Relaxed structures: Pnma TcP3(100) on Pmc21 AlGaN2(010) [wurtzite (10-10)]

1 cell of TcP3(100) on 1 of AlGaN2(010), with [010] along [100]; the film is strained by +1.2% and −0.8% in the plane and +0.4% along its normal. The learned potential PET-MAD placed the film on the substrate, for up to three pairs of terminations. DFT then relaxed up to 6 Å on each side of the interface, with the rest of the substrate held and the rest of the film rigid, and the same atoms of each slab alone.

The interface (8 Al, 8 Ga, 16 N, 18 P and 6 Tc atoms), relaxed in r2SCAN+rVV10:
56
Lattice="3.1415 0 0 0 5.0877 0 0 0 56" pbc="T T F"
N 0 1.965 6.517
Ga 3.141 0.17 6.731
Al 1.572 2.531 7.28
N 1.571 4.422 7.386
N 1.57 1.895 9.121
Al 1.571 0.012 9.206
Ga 3.141 2.53 10.049
N 3.141 4.499 10.031
Ga 0 0.002 11.889
N 0 1.963 11.918
Al 1.571 2.544 12.79
N 1.571 4.433 12.827
Al 1.571 0 14.592
N 1.571 1.889 14.555
Ga 0 2.546 15.493
N 0 4.507 15.464
Ga 0 0.002 17.324
N 0 1.963 17.353
Al 1.571 2.544 18.225
N 1.571 4.433 18.262
Al 1.571 0 20.027
N 1.571 1.889 19.99
Ga 0 2.546 20.928
N 0 4.507 20.899
Ga 3.141 0.009 22.759
N 0 1.964 22.772
Al 1.571 2.543 23.652
N 1.57 4.435 23.708
N 1.571 1.878 25.387
Al 1.569 0.008 25.469
N 3.139 4.484 26.387
Ga 0.001 2.445 26.492
P 3.136 0.03 28.017
Tc 1.564 1.666 28.71
P 3.135 3.343 29.253
P 1.564 0.698 30.827
P 3.135 4.29 31.234
P 1.565 1.601 32.838
Tc 3.135 3.262 33.337
P 1.567 4.954 34.2
P 3.136 2.41 35.54
Tc 1.565 0.719 36.4
P 3.134 4.143 36.904
P 1.566 1.721 38.529
P 3.136 3.22 38.912
P 1.566 0.801 40.534
Tc 3.136 4.225 41.041
P 1.563 2.532 41.9
P 3.134 5.079 43.245
Tc 1.564 1.683 44.107
P 3.137 3.347 44.613
P 1.563 0.698 46.232
P 3.135 4.287 46.606
P 1.555 1.567 48.286
Tc 3.129 3.318 48.592
P 1.551 4.859 49.514

The strained slab of Pnma TcP3(100) alone (18 P and 6 Tc atoms), relaxed in r2SCAN+rVV10:
24
Lattice="3.1415 0 0 0 5.0877 0 0 0 35.84" pbc="T T F"
P 3.133 0.117 7.045
Tc 1.563 1.708 8.039
P 3.133 3.439 8.387
P 1.563 0.743 10.027
P 3.134 4.317 10.415
P 1.563 1.657 12.04
Tc 3.134 3.317 12.531
P 1.565 5.009 13.394
P 3.135 2.465 14.734
Tc 1.564 0.773 15.594
P 3.133 4.197 16.098
P 1.565 1.776 17.723
P 3.135 3.275 18.106
P 1.565 0.856 19.728
Tc 3.135 4.28 20.235
P 1.562 2.587 21.094
P 3.133 0.046 22.44
Tc 1.563 1.738 23.301
P 3.136 3.402 23.808
P 1.562 0.753 25.426
P 3.134 4.342 25.801
P 1.554 1.622 27.48
Tc 3.128 3.373 27.786
P 1.55 4.914 28.708
